Relaxed crystal structures

GdMg15PSe15 (I4mm), relaxed in r2SCAN:
{"group": "I4mm", "cell": {"a": 11.017, "c": 11.001}, "sites": [["Gd", "2a", 0, 0, 0.0112], ["Mg", "2a", 0, 0, 0.4911], ["Mg", "4b", 0, 0.5, 0.0001], ["Mg", "8c", 0.2533, 0.2533, -0.0001], ["Mg", "8d", 0.2413, 0, 0.253], ["Mg", "8d", 0.2527, 0, 0.7472], ["P", "2a", 0, 0, 0.2567], ["Se", "2a", 0, 0, 0.7428], ["Se", "8d", 0.2578, 0, -0.0015], ["Se", "8d", 0.2516, 0, 0.5008], ["Se", "4b", 0, 0.5, 0.2499], ["Se", "8c", 0.2512, 0.2512, 0.25]]}

LiGdMg14Se16 (I4/mmm), relaxed in r2SCAN:
{"group": "I4/mmm", "cell": {"a": 11.026, "c": 11.02}, "sites": [["Gd", "2a", 0, 0, 0], ["Li", "2b", 0, 0, 0.5], ["Mg", "4c", 0, 0.5, 0], ["Mg", "8h", 0.2553, 0.2553, 0], ["Mg", "16n", 0, 0.2515, 0.2551], ["Se", "4e", 0, 0, 0.2574], ["Se", "8i", 0.2565, 0, 0], ["Se", "8j", 0.2449, 0.5, 0], ["Se", "4d", 0, 0.5, 0.25], ["Se", "8f", 0.25, 0.25, 0.25]]}

LiGdMg14Se16 (I4/mmm), relaxed in HSEsol:
{"group": "I4/mmm", "cell": {"a": 10.954, "c": 10.936}, "sites": [["Gd", "2a", 0, 0, 0], ["Li", "2b", 0, 0, 0.5], ["Mg", "4c", 0, 0.5, 0], ["Mg", "8h", 0.2552, 0.2552, 0], ["Mg", "16n", 0, 0.2514, 0.2549], ["Se", "4e", 0, 0, 0.2576], ["Se", "8i", 0.2556, 0, 0], ["Se", "8j", 0.2443, 0.5, 0], ["Se", "4d", 0, 0.5, 0.25], ["Se", "8f", 0.25, 0.25, 0.25]]}

LiGdMg10Se12 (P3m1), relaxed in r2SCAN:
{"group": "P3m1", "cell": {"a": 7.809, "c": 9.552}, "sites": [["Gd", "1a", 0, 0, 0.0016], ["Mg", "3d", 0.4988, 0.5012, 0.0036], ["Se", "1c", "2/3", "1/3", 0.1661], ["Se", "3d", 0.1706, 0.8294, 0.1726], ["Li", "1b", "1/3", "2/3", 0.3425], ["Mg", "3d", 0.8316, 0.1684, 0.3382], ["Se", "1a", 0, 0, 0.5014], ["Se", "3d", 0.5014, 0.4986, 0.5016], ["Mg", "1c", "2/3", "1/3", 0.6545], ["Mg", "3d", 0.1701, 0.8299, 0.6598], ["Se", "1b", "1/3", "2/3", 0.835], ["Se", "3d", 0.8283, 0.1717, 0.8285]]}

Mg15MnSe16 (Im-3m), relaxed in r2SCAN:
{"group": "Im-3m", "cell": {"a": 10.945}, "sites": [["Mn", "2a", 0, 0, 0], ["Mg", "6b", 0, 0.5, 0.5], ["Mg", "24h", 0, 0.2499, 0.2499], ["Se", "12e", 0.2495, 0, 0], ["Se", "12d", 0.25, 0, 0.5], ["Se", "8c", 0.25, 0.25, 0.25]]}

GdAgMg14Se16 (Fmm2), relaxed in r2SCAN:
{"group": "Fmm2", "cell": {"a": 11.067, "b": 15.636, "c": 15.597}, "sites": [["Gd", "4a", 0, 0, 0.004], ["Ag", "4a", 0, 0, 0.2469], ["Mg", "4a", 0, 0, 0.4986], ["Mg", "4a", 0, 0, 0.747], ["Mg", "8c", 0, 0.2533, -0.0005], ["Mg", "8c", 0, 0.2497, 0.2517], ["Mg", "16e", 0.2533, 0.1266, 0.1275], ["Mg", "16e", 0.2548, 0.1254, 0.8731], ["Se", "8c", 0, 0.1341, 0.1249], ["Se", "8c", 0, 0.128, 0.3781], ["Se", "8c", 0, 0.1251, 0.6251], ["Se", "8c", 0, 0.1274, 0.8726], ["Se", "8d", 0.2571, 0, 0.0008], ["Se", "8d", 0.2581, 0, 0.25], ["Se", "8b", 0.25, 0.25, 0], ["Se", "8b", 0.25, 0.25, 0.2507]]}

GdCuMg14Se16 (Fmm2), relaxed in r2SCAN:
{"group": "Fmm2", "cell": {"a": 10.98, "b": 15.629, "c": 15.594}, "sites": [["Gd", "4a", 0, 0, 0.0033], ["Cu", "4a", 0, 0, 0.289], ["Mg", "4a", 0, 0, 0.4984], ["Mg", "4a", 0, 0, 0.7477], ["Mg", "8c", 0, 0.2516, 0.0023], ["Mg", "8c", 0, 0.2496, 0.2489], ["Mg", "16e", 0.2507, 0.1254, 0.1275], ["Mg", "16e", 0.2539, 0.1261, 0.872], ["Se", "8c", 0, 0.1321, 0.1252], ["Se", "8c", 0, 0.1294, 0.3765], ["Se", "8c", 0, 0.1236, 0.6252], ["Se", "8c", 0, 0.1274, 0.8709], ["Se", "8d", 0.2578, 0, -0.0009], ["Se", "8d", 0.2469, 0, 0.2499], ["Se", "8b", 0.25, 0.25, -0.0005], ["Se", "8b", 0.25, 0.25, 0.2494]]}
